Relaxed structures: Al4AsPS3

In Al4AsPS3, every S atom was replaced by O, Se or Te. Each began in the structure of Al4AsPS3, and the atoms and the lattice relaxed within its symmetry.

Al4AsPSe3 (P-6m2), held on the lattice of Al4AsPS3, relaxed in PBE:
{"group": "P-6m2", "cell": {"a": 7.572, "c": 3.57}, "sites": [["Al", "1c", "1/3", "2/3", 0], ["Al", "3k", 0.3074, 0.1537, 0.5], ["As", "1a", 0, 0, 0], ["P", "1f", "2/3", "1/3", 0.5], ["Se", "3k", 0.2017, 0.4035, 0.5]]}
